Relaxed structures: P-3m1 MgI2(0001) on R-3m RbLaO2(0001)

3 cells of MgI2(0001) on 4 of RbLaO2(0001), with [01-10] along [1-210]; the film is strained by +3.4% and +3.4% in the plane and −2.0% along its normal. The learned potential PET-MAD placed the film on the substrate, for up to three pairs of terminations. DFT then relaxed up to 6 Å on each side of the interface, with the rest of the substrate held and the rest of the film rigid, and the same atoms of each slab alone.

The interface (18 I, 12 La, 9 Mg, 24 O and 12 Rb atoms), relaxed in r2SCAN+rVV10:
75
Lattice="-7.4447 0 0 3.7224 -6.4473 0 0 0 51.84" pbc="T T F"
Rb -2.057 -3.338 6.577
Rb -3.918 -0.114 6.577
O -0.117 -4.365 8.345
O -1.978 -1.141 8.345
O -3.67 -4.267 8.537
O -5.531 -1.044 8.537
La 1.859 -5.37 9.471
La -0.002 -2.147 9.471
La -1.881 -5.38 9.704
La -3.742 -2.157 9.704
O 0.04 -6.423 10.846
O 1.795 -3.263 10.763
O -1.821 -3.199 10.846
O -0.067 -0.04 10.763
Rb -3.722 -4.298 12.817
Rb 0 -4.298 12.817
Rb -5.583 -1.075 12.817
Rb -1.861 -1.075 12.817
O -1.861 -5.373 14.87
O 1.861 -5.373 14.87
O -3.722 -2.149 14.87
O 0 -2.149 14.87
La -1.861 -3.224 16.062
La 1.861 -3.224 16.062
La -3.722 0 16.062
La 0 0 16.062
O -3.722 -4.298 17.253
O 0 -4.298 17.253
O -5.583 -1.075 17.253
O -1.861 -1.075 17.253
Rb -1.861 -5.373 19.307
Rb 1.861 -5.373 19.307
Rb -3.722 -2.149 19.307
Rb 0 -2.149 19.307
O -1.914 -3.25 21.298
O -3.774 -0.031 21.298
O -3.653 -6.407 21.394
O -5.514 -3.182 21.389
La 0.011 -4.29 22.408
La -1.85 -1.067 22.421
La -3.733 -4.302 22.669
La -5.593 -1.08 22.67
O 1.788 -5.41 23.597
O -0.069 -2.193 23.599
O -1.741 -5.3 23.791
O -3.596 -2.075 23.804
Rb 0.16 -6.321 25.497
Rb -1.676 -3.139 25.502
I -2.754 -5.858 28.67
I 0.955 -3.714 28.675
I -2.766 -1.567 28.758
Mg -0.303 -5.831 30.349
Mg -4.01 -3.74 30.338
Mg -0.257 -1.56 30.339
I 2.203 -5.855 31.943
I -5.248 -1.564 31.942
I -1.522 -3.706 31.953
I -2.762 -5.858 35.455
I 0.96 -3.709 35.455
I -2.762 -1.56 35.455
Mg -0.28 -5.857 37.074
Mg -4.002 -3.708 37.074
Mg -0.28 -1.559 37.074
I 2.201 -5.856 38.691
I -1.522 -3.707 38.691
I -5.244 -1.558 38.691
I -2.767 -5.862 42.203
I 0.955 -3.713 42.203
I -2.767 -1.564 42.203
Mg -0.286 -5.862 43.818
Mg -4.008 -3.713 43.818
Mg -0.286 -1.564 43.818
I 2.196 -5.86 45.425
I -1.526 -3.711 45.425
I -5.248 -1.562 45.425

The strained slab of P-3m1 MgI2(0001) alone (18 I and 9 Mg atoms), relaxed in r2SCAN+rVV10:
27
Lattice="-7.4447 0 0 3.7224 -6.4473 0 0 0 30.24" pbc="T T F"
I -2.765 -5.852 6.77
I 0.958 -3.703 6.77
I -2.765 -1.554 6.77
Mg -0.282 -5.85 8.378
Mg -4.005 -3.701 8.378
Mg -0.282 -1.552 8.378
I 2.198 -5.851 9.994
I -1.524 -3.702 9.994
I -5.246 -1.553 9.994
I -2.765 -5.849 13.5
I 0.957 -3.7 13.5
I -2.765 -1.551 13.5
Mg -0.283 -5.848 15.119
Mg -4.006 -3.699 15.119
Mg -0.283 -1.55 15.119
I 2.197 -5.847 16.736
I -1.525 -3.698 16.736
I -5.247 -1.549 16.736
I -2.77 -5.853 20.247
I 0.952 -3.704 20.247
I -2.77 -1.555 20.247
Mg -0.289 -5.853 21.862
Mg -4.011 -3.704 21.862
Mg -0.289 -1.555 21.862
I 2.193 -5.851 23.47
I -1.529 -3.702 23.47
I -5.251 -1.553 23.47
